Relaxed structures from a DFT study of the Au vacancy on Al-terminated P21/m AuAl(001)

They can include metastable forms and reference structures, such as a clean host or a free molecule. Learned potentials proposed many of the starting structures, and made any amorphous part.

A slab (Al56Au47), relaxed in r2SCAN with the first 40 atoms held:
103
Lattice="13.6802 0 0 6.8401 12.6613 0 0 0 25" pbc="T T F"
Al 4.275 3.178 6.5
Al 7.695 3.178 6.5
Al 11.115 3.178 6.5
Al 14.535 3.178 6.5
Al 7.695 9.508 6.5
Al 11.115 9.508 6.5
Al 14.535 9.508 6.5
Al 17.955 9.508 6.5
Al 2.565 0.207 7.404
Al 5.985 0.207 7.404
Al 9.405 0.207 7.404
Al 12.825 0.207 7.404
Al 5.985 6.538 7.404
Al 9.405 6.538 7.404
Al 12.825 6.538 7.404
Al 16.245 6.538 7.404
Au 2.565 4.121 8.419
Au 5.985 4.121 8.419
Au 9.405 4.121 8.419
Au 12.825 4.121 8.419
Au 5.985 10.452 8.419
Au 9.405 10.452 8.419
Au 12.825 10.452 8.419
Au 16.245 10.452 8.419
Au 4.275 1.717 8.666
Au 7.695 1.717 8.666
Au 11.115 1.717 8.666
Au 14.535 1.717 8.666
Au 7.695 8.048 8.666
Au 11.115 8.048 8.666
Au 14.535 8.048 8.666
Au 17.955 8.048 8.666
Al 4.275 5.631 9.682
Al 7.695 5.631 9.682
Al 11.115 5.631 9.682
Al 14.535 5.631 9.682
Al 7.695 11.962 9.682
Al 11.115 11.962 9.682
Al 14.535 11.962 9.682
Al 17.955 11.962 9.682
Al 2.47 2.558 10.63
Al 5.965 2.635 10.585
Al 9.424 2.635 10.585
Al 12.921 2.558 10.63
Al 12.841 8.926 10.577
Al 16.229 8.924 10.578
Al 5.997 8.955 10.605
Al 9.393 8.954 10.606
Au 7.694 1.048 11.643
Au 16.22 11.286 11.649
Au 4.268 1.015 11.683
Au 11.12 1.016 11.682
Au 12.91 4.91 11.694
Au 16.16 4.91 11.694
Au 5.997 4.965 11.703
Au 9.392 4.965 11.701
Au 4.275 7.34 11.686
Au 11.117 7.34 11.686
Au 14.534 7.349 11.718
Au 7.694 7.373 11.739
Au 9.417 11.278 11.722
Au 12.85 11.286 11.65
Au 19.653 11.279 11.722
Au 0.855 0.983 12.023
Al 4.254 3.377 12.815
Al 11.136 3.377 12.814
Al 11.196 9.687 12.831
Al 17.874 9.688 12.831
Al 7.695 3.392 12.892
Al 14.535 9.699 12.88
Al 7.694 9.768 12.927
Al 14.536 3.296 13.144
Al 6.069 0.402 13.65
Al 9.32 0.403 13.65
Al 5.941 6.74 13.725
Al 9.449 6.738 13.722
Al 12.798 6.679 13.699
Al 16.273 6.679 13.696
Al 2.639 0.369 13.818
Al 12.751 0.367 13.817
Au 2.698 4.177 14.809
Au 12.692 4.179 14.809
Au 5.945 4.258 14.817
Au 9.444 4.255 14.816
Au 12.88 10.52 14.807
Au 16.19 10.52 14.804
Au 9.743 10.632 14.821
Au 19.322 10.634 14.822
Au 4.359 1.851 14.916
Au 11.032 1.851 14.915
Au 14.537 8.06 14.929
Au 7.697 8.179 14.94
Au 7.693 1.887 14.983
Au 11.175 8.145 14.982
Au 17.892 8.146 14.982
Al 14.536 5.619 15.695
Al 7.696 5.779 15.78
Al 14.535 12.152 15.845
Al 4.296 5.814 15.912
Al 11.091 5.813 15.912
Al 11.381 12.225 15.906
Al 17.685 12.227 15.908
Al 7.693 10.493 16.097

A slab (Al84Au71), relaxed in r2SCAN with the first 60 atoms held:
155
Lattice="10.2602 -12.6613 0 10.2602 12.6613 0 0 0 25" pbc="T T F"
Al 7.695 -9.483 6.5
Al 11.115 -9.483 6.5
Al 4.275 -3.153 6.5
Al 7.695 -3.153 6.5
Al 11.115 -3.153 6.5
Al 14.535 -3.153 6.5
Al 17.955 -3.153 6.5
Al 4.275 3.178 6.5
Al 7.695 3.178 6.5
Al 11.115 3.178 6.5
Al 14.535 3.178 6.5
Al 11.115 9.508 6.5
Al 5.985 -6.123 7.404
Al 9.405 -6.123 7.404
Al 12.825 -6.123 7.404
Al 2.565 0.207 7.404
Al 5.985 0.207 7.404
Al 9.405 0.207 7.404
Al 12.825 0.207 7.404
Al 16.245 0.207 7.404
Al 19.665 0.207 7.404
Al 5.985 6.538 7.404
Al 9.405 6.538 7.404
Al 12.825 6.538 7.404
Au 9.405 -8.54 8.419
Au 12.825 -8.54 8.419
Au 2.565 -2.21 8.419
Au 5.985 -2.21 8.419
Au 9.405 -2.21 8.419
Au 12.825 -2.21 8.419
Au 16.245 -2.21 8.419
Au 5.985 4.121 8.419
Au 9.405 4.121 8.419
Au 12.825 4.121 8.419
Au 16.245 4.121 8.419
Au 9.405 10.452 8.419
Au 11.115 -10.944 8.666
Au 4.275 -4.614 8.666
Au 7.695 -4.614 8.666
Au 11.115 -4.614 8.666
Au 14.535 -4.614 8.666
Au 4.275 1.717 8.666
Au 7.695 1.717 8.666
Au 11.115 1.717 8.666
Au 14.535 1.717 8.666
Au 17.955 1.717 8.666
Au 7.695 8.048 8.666
Au 11.115 8.048 8.666
Al 7.695 -7.03 9.682
Al 11.115 -7.03 9.682
Al 14.535 -7.03 9.682
Al 0.855 -0.7 9.682
Al 4.275 -0.7 9.682
Al 7.695 -0.7 9.682
Al 11.115 -0.7 9.682
Al 14.535 -0.7 9.682
Al 17.955 -0.7 9.682
Al 7.695 5.631 9.682
Al 11.115 5.631 9.682
Al 14.535 5.631 9.682
Al 9.389 -10.054 10.58
Al 5.96 -3.762 10.618
Al 12.846 -3.772 10.621
Al 9.357 -3.657 10.571
Al 16.267 -3.648 10.585
Al 9.403 2.499 10.585
Al 16.248 2.506 10.583
Al 2.525 2.568 10.597
Al 5.935 2.622 10.607
Al 12.839 2.593 10.604
Al 9.425 8.859 10.6
Al 12.838 8.948 10.56
Au 9.437 4.878 11.558
Au 16.232 4.918 11.563
Au 9.352 -7.691 11.737
Au 12.853 -7.717 11.682
Au 7.734 -5.291 11.715
Au 10.997 -5.308 11.659
Au 14.658 -5.296 11.715
Au 2.578 -1.364 11.713
Au 5.91 -1.415 11.688
Au 9.363 -1.368 11.745
Au 12.837 -1.403 11.711
Au 7.617 0.99 11.715
Au 11.147 0.996 11.74
Au 14.518 0.986 11.735
Au 17.987 0.972 11.72
Au 7.63 7.34 11.715
Au 11.188 7.291 11.712
Au 14.477 7.322 11.729
Au 9.488 11.201 11.733
Au 11.026 -11.65 11.827
Au 16.274 -1.358 11.758
Au 4.227 1.035 11.77
Au 12.823 4.904 11.751
Au 5.967 4.951 11.769
Al 7.651 -9.279 12.805
Al 11.066 -9.241 12.813
Al 11.093 -2.967 12.839
Al 7.713 3.353 12.821
Al 11.247 9.62 12.809
Al 4.202 -3.006 12.913
Al 18.048 -2.966 12.894
Al 7.62 -2.924 12.948
Al 14.557 -2.934 12.921
Al 11.105 3.365 12.939
Al 14.573 3.353 12.866
Al 4.288 3.412 12.97
Al 12.777 -5.841 13.479
Al 6.036 -6.091 13.597
Al 9.309 6.457 13.567
Al 5.887 0.233 13.738
Al 9.405 0.39 13.714
Al 9.331 -5.843 13.849
Al 12.848 0.378 13.777
Al 2.486 1.229 13.808
Al 19.659 -0.009 13.863
Al 12.954 6.573 13.852
Al 6.158 6.846 13.935
Al 16.692 0.061 13.986
Au 16.386 -2.387 14.819
Au 12.755 -2.151 14.816
Au 14.829 1.605 14.792
Au 18.27 1.866 14.797
Au 16.321 4.037 14.788
Au 10.997 7.858 14.805
Au 12.628 -8.85 14.852
Au 9.399 -8.287 14.869
Au 14.415 -4.614 14.941
Au 9.466 -2.219 14.863
Au 5.745 -2.113 14.897
Au 7.61 1.697 14.904
Au 9.252 4.026 14.854
Au 12.998 4.053 14.933
Au 6.153 4.314 14.87
Au 4.473 -4.675 15.006
Au 7.511 -4.471 15.018
Au 11.196 -4.521 14.967
Au 2.539 -2.641 14.953
Au 11.117 1.789 15.001
Au 4.623 1.896 15.129
Au 8.083 8.259 15.055
Al 9.889 10.197 15.213
Al 10.573 -10.561 15.365
Au 1.149 -0.309 15.39
Al 14.356 -7.106 15.561
Al 14.646 -0.783 15.646
Al 3.822 -0.54 15.599
Al 7.671 -0.726 15.724
Al 11.082 5.483 15.709
Al 11.288 -6.888 15.759
Al 7.537 -6.866 15.884
Al 11.084 -0.577 15.87
Al 14.748 5.64 15.91
Al 7.905 5.863 15.962

A slab (Al84Au71), relaxed in r2SCAN with the first 60 atoms held:
155
Lattice="10.2602 -12.6613 0 10.2602 12.6613 0 0 0 25" pbc="T T F"
Al 7.695 -9.483 6.5
Al 11.115 -9.483 6.5
Al 4.275 -3.153 6.5
Al 7.695 -3.153 6.5
Al 11.115 -3.153 6.5
Al 14.535 -3.153 6.5
Al 17.955 -3.153 6.5
Al 4.275 3.178 6.5
Al 7.695 3.178 6.5
Al 11.115 3.178 6.5
Al 14.535 3.178 6.5
Al 11.115 9.508 6.5
Al 5.985 -6.123 7.404
Al 9.405 -6.123 7.404
Al 12.825 -6.123 7.404
Al 2.565 0.207 7.404
Al 5.985 0.207 7.404
Al 9.405 0.207 7.404
Al 12.825 0.207 7.404
Al 16.245 0.207 7.404
Al 19.665 0.207 7.404
Al 5.985 6.538 7.404
Al 9.405 6.538 7.404
Al 12.825 6.538 7.404
Au 9.405 -8.54 8.419
Au 12.825 -8.54 8.419
Au 2.565 -2.21 8.419
Au 5.985 -2.21 8.419
Au 9.405 -2.21 8.419
Au 12.825 -2.21 8.419
Au 16.245 -2.21 8.419
Au 5.985 4.121 8.419
Au 9.405 4.121 8.419
Au 12.825 4.121 8.419
Au 16.245 4.121 8.419
Au 9.405 10.452 8.419
Au 11.115 -10.944 8.666
Au 4.275 -4.614 8.666
Au 7.695 -4.614 8.666
Au 11.115 -4.614 8.666
Au 14.535 -4.614 8.666
Au 4.275 1.717 8.666
Au 7.695 1.717 8.666
Au 11.115 1.717 8.666
Au 14.535 1.717 8.666
Au 17.955 1.717 8.666
Au 7.695 8.048 8.666
Au 11.115 8.048 8.666
Al 7.695 -7.03 9.682
Al 11.115 -7.03 9.682
Al 14.535 -7.03 9.682
Al 0.855 -0.7 9.682
Al 4.275 -0.7 9.682
Al 7.695 -0.7 9.682
Al 11.115 -0.7 9.682
Al 14.535 -0.7 9.682
Al 17.955 -0.7 9.682
Al 7.695 5.631 9.682
Al 11.115 5.631 9.682
Al 14.535 5.631 9.682
Al 9.422 -10.144 10.603
Al 5.993 -3.838 10.585
Al 12.779 -3.799 10.593
Al 9.379 -3.71 10.581
Al 16.166 -3.677 10.596
Al 2.579 2.63 10.559
Al 5.975 2.558 10.625
Al 12.83 2.551 10.627
Al 16.264 2.685 10.584
Al 9.352 2.753 10.602
Al 9.403 8.818 10.588
Al 12.865 8.947 10.59
Au 5.977 -1.417 11.544
Au 9.437 11.203 11.547
Au 12.84 -1.406 11.624
Au 9.484 -7.8 11.73
Au 12.838 -7.688 11.73
Au 7.734 -5.36 11.73
Au 0.939 0.96 11.709
Au 4.21 0.995 11.723
Au 10.97 1.039 11.666
Au 14.652 1.037 11.712
Au 17.877 1.004 11.719
Au 7.765 1.053 11.728
Au 5.92 4.909 11.678
Au 12.82 4.916 11.702
Au 7.562 7.333 11.68
Au 11.2 7.333 11.707
Au 14.511 7.312 11.735
Au 10.999 -5.323 11.827
Au 14.503 -5.299 11.774
Au 2.573 -1.419 11.765
Au 9.346 -1.357 11.758
Au 16.21 -1.371 11.79
Au 16.273 4.972 11.763
Au 9.356 5.011 11.912
Al 11.247 -9.374 12.811
Al 17.953 -2.972 12.809
Al 7.644 -2.943 12.818
Al 11.07 -2.914 12.806
Al 7.785 -9.305 12.892
Al 4.32 -2.988 12.86
Al 4.212 3.328 12.914
Al 11.083 3.36 12.884
Al 14.548 3.4 12.924
Al 11.128 9.697 12.931
Al 14.52 -2.916 12.97
Al 7.624 3.398 12.975
Al 12.777 0.405 13.449
Al 19.582 0.127 13.543
Al 6.015 0.215 13.571
Al 9.397 7.136 13.599
Al 5.884 6.565 13.746
Al 12.736 -5.133 13.787
Al 12.866 6.657 13.781
Al 9.383 -6.352 13.869
Al 2.72 0.254 13.874
Al 9.371 0.51 13.903
Al 6.432 -6.273 13.995
Al 16.391 0.516 13.953
Au 10.998 -11.144 14.804
Au 4.557 -4.746 14.797
Au 8.013 -4.457 14.805
Au 6.024 -2.319 14.785
Au 16.395 3.931 14.82
Au 12.746 4.195 14.822
Au 9.272 10.331 14.807
Au 12.622 -2.544 14.851
Au 9.438 -1.958 14.881
Au 16.394 -2.012 14.882
Au 14.37 1.71 14.924
Au 5.797 4.231 14.869
Au 12.802 -8.989 14.956
Au 2.784 -2.251 14.95
Au 4.5 1.678 15.015
Au 7.462 1.797 15.022
Au 11.309 1.763 14.999
Au 18.341 1.901 15.042
Au 9.444 3.883 14.972
Au 7.524 8.073 14.972
Au 11.248 8.148 15.038
Au 14.85 -4.444 15.129
Al 9.872 -8.811 15.208
Au 11.403 -6.664 15.379
Al 10.573 -4.254 15.364
Al 14.085 -6.894 15.587
Al 14.336 -0.777 15.586
Al 7.799 5.62 15.6
Al 0.827 -0.865 15.692
Al 14.662 5.529 15.662
Al 10.925 5.738 15.713
Al 11.33 -0.581 15.816
Al 4.528 -0.657 15.943
Al 7.531 -0.592 15.865
Al 18.184 -0.498 15.938

A slab (Al84Au71), relaxed in r2SCAN with the first 60 atoms held:
155
Lattice="10.2602 -12.6613 0 10.2602 12.6613 0 0 0 25" pbc="T T F"
Al 7.695 -9.483 6.5
Al 11.115 -9.483 6.5
Al 4.275 -3.153 6.5
Al 7.695 -3.153 6.5
Al 11.115 -3.153 6.5
Al 14.535 -3.153 6.5
Al 17.955 -3.153 6.5
Al 4.275 3.178 6.5
Al 7.695 3.178 6.5
Al 11.115 3.178 6.5
Al 14.535 3.178 6.5
Al 11.115 9.508 6.5
Al 5.985 -6.123 7.404
Al 9.405 -6.123 7.404
Al 12.825 -6.123 7.404
Al 2.565 0.207 7.404
Al 5.985 0.207 7.404
Al 9.405 0.207 7.404
Al 12.825 0.207 7.404
Al 16.245 0.207 7.404
Al 19.665 0.207 7.404
Al 5.985 6.538 7.404
Al 9.405 6.538 7.404
Al 12.825 6.538 7.404
Au 9.405 -8.54 8.419
Au 12.825 -8.54 8.419
Au 2.565 -2.21 8.419
Au 5.985 -2.21 8.419
Au 9.405 -2.21 8.419
Au 12.825 -2.21 8.419
Au 16.245 -2.21 8.419
Au 5.985 4.121 8.419
Au 9.405 4.121 8.419
Au 12.825 4.121 8.419
Au 16.245 4.121 8.419
Au 9.405 10.452 8.419
Au 11.115 -10.944 8.666
Au 4.275 -4.614 8.666
Au 7.695 -4.614 8.666
Au 11.115 -4.614 8.666
Au 14.535 -4.614 8.666
Au 4.275 1.717 8.666
Au 7.695 1.717 8.666
Au 11.115 1.717 8.666
Au 14.535 1.717 8.666
Au 17.955 1.717 8.666
Au 7.695 8.048 8.666
Au 11.115 8.048 8.666
Al 7.695 -7.03 9.682
Al 11.115 -7.03 9.682
Al 14.535 -7.03 9.682
Al 0.855 -0.7 9.682
Al 4.275 -0.7 9.682
Al 7.695 -0.7 9.682
Al 11.115 -0.7 9.682
Al 14.535 -0.7 9.682
Al 17.955 -0.7 9.682
Al 7.695 5.631 9.682
Al 11.115 5.631 9.682
Al 14.535 5.631 9.682
Al 9.365 -10.059 10.562
Al 9.365 -3.753 10.602
Al 16.251 -3.829 10.595
Al 6.008 -3.695 10.598
Al 12.828 -3.721 10.592
Al 12.823 2.549 10.566
Al 2.547 2.629 10.589
Al 6.008 2.621 10.575
Al 9.427 2.599 10.604
Al 16.252 2.651 10.613
Al 12.84 8.91 10.604
Al 9.388 8.982 10.598
Au 16.251 -1.433 11.601
Au 12.833 4.925 11.591
Au 9.326 -7.685 11.696
Au 14.473 -5.358 11.73
Au 4.322 -5.312 11.716
Au 11.107 -5.317 11.683
Au 2.586 -1.402 11.659
Au 9.353 -1.391 11.686
Au 12.876 -1.388 11.739
Au 0.833 0.979 11.7
Au 4.292 1.036 11.675
Au 7.686 1.034 11.724
Au 11.131 0.973 11.727
Au 14.554 1.01 11.704
Au 17.948 1.026 11.714
Au 6.008 4.96 11.66
Au 7.758 7.322 11.741
Au 11.077 7.371 11.689
Au 7.662 -5.311 11.763
Au 5.974 -1.346 11.767
Au 9.452 4.942 11.756
Au 16.251 4.96 11.794
Au 9.391 11.288 11.781
Au 12.776 -7.728 11.92
Al 10.987 -9.348 12.714
Al 11.104 -2.886 12.824
Al 4.279 3.391 12.843
Al 4.318 -2.97 12.895
Al 7.627 -2.964 12.878
Al 14.585 -3.005 12.862
Al 17.934 -2.983 12.876
Al 11.172 3.328 12.85
Al 7.758 3.405 12.907
Al 14.508 3.361 12.872
Al 11.132 9.738 12.933
Al 7.677 -9.276 12.974
Al 16.263 0.265 13.647
Al 12.784 6.622 13.59
Al 2.664 0.287 13.654
Al 9.34 0.31 13.706
Al 5.974 6.612 13.698
Al 12.938 0.339 13.787
Al 19.521 0.404 13.811
Al 5.934 1.205 13.791
Al 9.61 6.717 13.837
Al 9.779 -6.193 13.889
Al 5.919 -5.906 13.874
Al 12.625 -5.888 13.86
Au 11.187 -10.948 14.831
Au 9.634 -8.593 14.835
Au 7.958 -4.708 14.831
Au 16.249 -2.272 14.82
Au 2.719 -2.071 14.838
Au 5.963 4.056 14.774
Au 12.803 4.051 14.793
Au 14.529 -4.641 14.918
Au 11.003 -4.202 14.922
Au 6.02 -2.493 14.933
Au 9.151 -2.06 14.864
Au 13.036 -2.145 14.889
Au 11.097 1.674 14.902
Au 16.104 4.233 14.899
Au 9.698 4.251 14.929
Au 7.709 8.006 14.896
Au 9.273 10.489 14.899
Al 12.311 -8.544 15.031
Au 4.073 -4.572 14.995
Au 14.647 1.775 14.98
Au 11.286 8.236 15.029
Au 17.784 1.821 15.05
Au 8.016 1.958 15.109
Au 3.836 2.074 15.069
Al 7.797 -7.113 15.647
Al 4.563 -0.473 15.578
Al 7.35 -0.451 15.64
Al 14.414 -7.088 15.661
Al 11.122 -0.768 15.684
Al 0.838 -0.672 15.698
Al 7.748 5.584 15.692
Al 14.743 -0.561 15.928
Al 17.806 -0.589 15.916
Al 14.316 5.744 15.894
Al 11.4 5.859 15.961

A slab (Al84Au71), relaxed in r2SCAN with the first 60 atoms held:
155
Lattice="10.2602 -12.6613 0 10.2602 12.6613 0 0 0 25" pbc="T T F"
Al 7.695 -9.483 6.5
Al 11.115 -9.483 6.5
Al 4.275 -3.153 6.5
Al 7.695 -3.153 6.5
Al 11.115 -3.153 6.5
Al 14.535 -3.153 6.5
Al 17.955 -3.153 6.5
Al 4.275 3.178 6.5
Al 7.695 3.178 6.5
Al 11.115 3.178 6.5
Al 14.535 3.178 6.5
Al 11.115 9.508 6.5
Al 5.985 -6.123 7.404
Al 9.405 -6.123 7.404
Al 12.825 -6.123 7.404
Al 2.565 0.207 7.404
Al 5.985 0.207 7.404
Al 9.405 0.207 7.404
Al 12.825 0.207 7.404
Al 16.245 0.207 7.404
Al 19.665 0.207 7.404
Al 5.985 6.538 7.404
Al 9.405 6.538 7.404
Al 12.825 6.538 7.404
Au 9.405 -8.54 8.419
Au 12.825 -8.54 8.419
Au 2.565 -2.21 8.419
Au 5.985 -2.21 8.419
Au 9.405 -2.21 8.419
Au 12.825 -2.21 8.419
Au 16.245 -2.21 8.419
Au 5.985 4.121 8.419
Au 9.405 4.121 8.419
Au 12.825 4.121 8.419
Au 16.245 4.121 8.419
Au 9.405 10.452 8.419
Au 11.115 -10.944 8.666
Au 4.275 -4.614 8.666
Au 7.695 -4.614 8.666
Au 11.115 -4.614 8.666
Au 14.535 -4.614 8.666
Au 4.275 1.717 8.666
Au 7.695 1.717 8.666
Au 11.115 1.717 8.666
Au 14.535 1.717 8.666
Au 17.955 1.717 8.666
Au 7.695 8.048 8.666
Au 11.115 8.048 8.666
Al 7.695 -7.03 9.682
Al 11.115 -7.03 9.682
Al 14.535 -7.03 9.682
Al 0.855 -0.7 9.682
Al 4.275 -0.7 9.682
Al 7.695 -0.7 9.682
Al 11.115 -0.7 9.682
Al 14.535 -0.7 9.682
Al 17.955 -0.7 9.682
Al 7.695 5.631 9.682
Al 11.115 5.631 9.682
Al 14.535 5.631 9.682
Al 9.374 -10.191 10.604
Al 5.984 -3.81 10.584
Al 12.847 -3.82 10.584
Al 9.439 -3.745 10.572
Al 16.144 -3.688 10.599
Al 12.835 2.543 10.621
Al 2.57 2.622 10.576
Al 5.968 2.584 10.631
Al 9.393 2.755 10.602
Al 16.235 2.766 10.622
Al 9.384 8.806 10.58
Al 12.87 9.003 10.588
Au 9.405 11.205 11.522
Au 9.371 -7.807 11.559
Au 6.021 -1.438 11.574
Au 12.959 -1.429 11.6
Au 7.76 -5.332 11.701
Au 9.333 -1.367 11.71
Au 0.91 0.955 11.718
Au 4.209 0.995 11.732
Au 7.776 1.049 11.695
Au 11.002 1.032 11.674
Au 17.801 1.004 11.719
Au 14.631 1.052 11.734
Au 12.831 4.907 11.652
Au 7.563 7.318 11.683
Au 14.5 7.334 11.74
Au 11.224 7.35 11.668
Au 12.798 -7.721 11.768
Au 14.546 -5.332 11.752
Au 2.548 -1.386 11.823
Au 16.117 -1.403 11.799
Au 5.93 4.924 11.763
Au 11.136 -5.334 11.854
Au 9.397 5.029 11.921
Au 16.279 5.007 11.995
Al 11.143 -2.871 12.657
Al 11.103 -9.395 12.812
Al 17.915 -2.977 12.756
Al 4.301 -2.952 12.884
Al 7.734 -2.98 12.906
Al 4.24 3.331 12.943
Al 7.686 3.363 12.899
Al 11.108 3.379 12.928
Al 14.534 3.374 12.927
Al 11.084 9.699 12.907
Al 7.714 -9.336 12.981
Al 14.578 -3.067 13.152
Al 19.515 0.128 13.519
Al 6.013 0.193 13.537
Al 12.729 0.273 13.515
Al 9.368 -6.154 13.634
Al 9.414 7.24 13.565
Al 12.806 6.589 13.722
Al 6.088 -5.254 13.759
Al 9.494 0.446 13.848
Al 2.576 0.376 13.941
Al 5.673 6.659 13.882
Al 16.344 0.524 13.958
Al 11.901 -6.852 14.177
Au 9.564 -8.458 14.704
Au 13.628 -5.045 14.747
Au 12.634 -2.319 14.736
Au 9.254 10.275 14.736
Au 6.041 -2.472 14.817
Au 9.629 -2.048 14.826
Au 16.475 -1.984 14.834
Au 6.03 4.129 14.842
Au 12.865 4.232 14.827
Au 10.82 -11.102 14.899
Al 10.994 -4.38 14.927
Au 2.592 -2.112 14.926
Au 7.532 1.642 14.936
Au 14.293 1.663 14.935
Au 7.433 8.097 14.911
Au 12.686 -9.111 14.988
Au 4.522 1.644 14.997
Au 11.326 1.826 15.027
Au 16.21 3.736 15.03
Au 9.327 3.846 14.97
Au 11.267 8.134 15.044
Au 4.027 -4.536 15.073
Au 8.226 -4.517 15.102
Au 18.244 1.787 15.117
Al 7.532 -7.045 15.506
Al 14.422 -0.786 15.618
Al 7.835 5.734 15.576
Al 10.891 5.671 15.604
Al 14.816 5.713 15.576
Al 14.267 -7.331 15.655
Al 7.661 -0.764 15.717
Al 0.64 -0.788 15.782
Al 4.502 -0.74 15.834
Al 11.327 -0.494 15.944
Al 18.278 -0.56 16.044

A slab (Al84Au71), relaxed in r2SCAN with the first 60 atoms held:
155
Lattice="10.2602 -12.6613 0 10.2602 12.6613 0 0 0 25" pbc="T T F"
Al 7.695 -9.483 6.5
Al 11.115 -9.483 6.5
Al 4.275 -3.153 6.5
Al 7.695 -3.153 6.5
Al 11.115 -3.153 6.5
Al 14.535 -3.153 6.5
Al 17.955 -3.153 6.5
Al 4.275 3.178 6.5
Al 7.695 3.178 6.5
Al 11.115 3.178 6.5
Al 14.535 3.178 6.5
Al 11.115 9.508 6.5
Al 5.985 -6.123 7.404
Al 9.405 -6.123 7.404
Al 12.825 -6.123 7.404
Al 2.565 0.207 7.404
Al 5.985 0.207 7.404
Al 9.405 0.207 7.404
Al 12.825 0.207 7.404
Al 16.245 0.207 7.404
Al 19.665 0.207 7.404
Al 5.985 6.538 7.404
Al 9.405 6.538 7.404
Al 12.825 6.538 7.404
Au 9.405 -8.54 8.419
Au 12.825 -8.54 8.419
Au 2.565 -2.21 8.419
Au 5.985 -2.21 8.419
Au 9.405 -2.21 8.419
Au 12.825 -2.21 8.419
Au 16.245 -2.21 8.419
Au 5.985 4.121 8.419
Au 9.405 4.121 8.419
Au 12.825 4.121 8.419
Au 16.245 4.121 8.419
Au 9.405 10.452 8.419
Au 11.115 -10.944 8.666
Au 4.275 -4.614 8.666
Au 7.695 -4.614 8.666
Au 11.115 -4.614 8.666
Au 14.535 -4.614 8.666
Au 4.275 1.717 8.666
Au 7.695 1.717 8.666
Au 11.115 1.717 8.666
Au 14.535 1.717 8.666
Au 17.955 1.717 8.666
Au 7.695 8.048 8.666
Au 11.115 8.048 8.666
Al 7.695 -7.03 9.682
Al 11.115 -7.03 9.682
Al 14.535 -7.03 9.682
Al 0.855 -0.7 9.682
Al 4.275 -0.7 9.682
Al 7.695 -0.7 9.682
Al 11.115 -0.7 9.682
Al 14.535 -0.7 9.682
Al 17.955 -0.7 9.682
Al 7.695 5.631 9.682
Al 11.115 5.631 9.682
Al 14.535 5.631 9.682
Al 9.382 -10.039 10.575
Al 9.399 -3.829 10.595
Al 16.285 -3.752 10.602
Al 6.003 -3.677 10.598
Al 12.822 -3.718 10.592
Al 12.829 2.55 10.566
Al 2.582 2.631 10.589
Al 6.025 2.603 10.563
Al 16.222 2.601 10.603
Al 9.398 2.653 10.613
Al 12.811 8.911 10.604
Al 9.382 8.967 10.598
Au 9.399 -1.432 11.598
Au 12.818 4.926 11.591
Au 9.382 -7.699 11.661
Au 11.177 -5.355 11.73
Au 4.315 -5.289 11.687
Au 7.632 -5.338 11.741
Au 14.542 -5.315 11.682
Au 2.546 -1.402 11.66
Au 12.776 -1.384 11.741
Au 16.295 -1.39 11.686
Au 0.84 1.036 11.673
Au 4.296 0.981 11.7
Au 7.702 1.027 11.713
Au 11.097 1.012 11.703
Au 14.52 0.974 11.728
Au 17.962 1.035 11.721
Au 6.063 4.977 11.697
Au 11.069 7.351 11.716
Au 5.998 -1.371 11.783
Au 16.2 4.943 11.755
Au 9.399 4.962 11.794
Au 7.728 7.352 11.762
Au 9.416 11.317 11.767
Au 12.872 -7.725 11.917
Al 4.4 3.316 12.713
Al 11.111 -9.27 12.844
Al 14.545 -2.886 12.825
Al 7.632 -9.255 12.907
Al 7.715 -2.981 12.876
Al 11.065 -3.002 12.861
Al 18.022 -2.962 12.876
Al 4.261 -2.924 12.934
Al 14.48 3.33 12.851
Al 11.142 3.363 12.871
Al 11.074 9.693 12.895
Al 7.713 3.387 12.975
Al 9.386 0.266 13.644
Al 12.869 6.624 13.59
Al 9.415 -6.047 13.698
Al 2.466 0.287 13.655
Al 16.314 0.311 13.708
Al 9.456 -11.463 13.785
Al 5.779 -5.944 13.835
Al 12.71 0.342 13.79
Al 6.133 0.409 13.814
Al 13.026 -5.884 13.86
Al 5.609 6.472 13.89
Al 9.473 6.758 13.874
Au 9.428 -8.6 14.777
Au 9.399 -2.27 14.819
Au 2.414 -2.07 14.839
Au 4.203 1.716 14.829
Au 5.753 4.071 14.834
Au 12.847 4.052 14.792
Au 7.433 7.955 14.829
Au 7.678 -4.652 14.896
Au 11.12 -4.638 14.917
Au 14.649 -4.198 14.925
Au 6.122 -2.168 14.9
Au 12.612 -2.141 14.891
Au 16.502 -2.058 14.866
Au 14.556 1.675 14.9
Au 9.55 4.237 14.9
Au 15.955 4.249 14.929
Au 9.37 10.169 14.931
Al 13.336 -8.544 15.034
Au 4.106 -4.425 15.03
Au 11 1.777 14.979
Au 11.318 8.092 14.995
Au 11.549 -10.588 15.067
Au 7.871 1.826 15.052
Au 17.641 1.959 15.109
Al 0.569 -0.474 15.579
Al 18.302 -0.45 15.643
Al 7.592 5.549 15.643
Al 7.64 -7.074 15.693
Al 11.239 -7.083 15.662
Al 14.528 -0.768 15.683
Al 4.293 -0.669 15.697
Al 7.848 -0.584 15.919
Al 10.902 -0.558 15.929
Al 11.338 5.748 15.895
Al 14.254 5.858 15.96
